Relaxed structures: ZnInAlTe4

In ZnInAlTe4, every In atom was replaced by Sc, Lu or Au. Each began in the structure of ZnInAlTe4, and the atoms and the lattice relaxed within its symmetry.

ZnInAlTe4 (I-4), relaxed in PBEsol (GPAW):
{"group": "I-4", "cell": {"a": 6.091, "c": 11.835}, "sites": [["Al", "2d", 0, 0.5, 0.75], ["In", "2b", 0, 0, 0.5], ["Te", "8g", 0.2228, 0.2543, 0.1394], ["Zn", "2a", 0, 0, 0]]}

ZnScAlTe4 (I-4), relaxed in PBEsol (GPAW):
{"group": "I-4", "cell": {"a": 6.182, "c": 11.73}, "sites": [["Al", "2d", 0, 0.5, 0.75], ["Sc", "2b", 0, 0, 0.5], ["Te", "8g", 0.2306, 0.2491, 0.136], ["Zn", "2a", 0, 0, 0]]}

ZnAuAlTe4 (I-4), unstable to distortion according to a learned potential, relaxed in PBEsol (GPAW):
{"group": "I-4", "cell": {"a": 5.829, "c": 11.783}, "sites": [["Al", "2d", 0, 0.5, 0.75], ["Au", "2b", 0, 0, 0.5], ["Te", "8g", 0.2175, 0.2751, 0.14], ["Zn", "2a", 0, 0, 0]]}
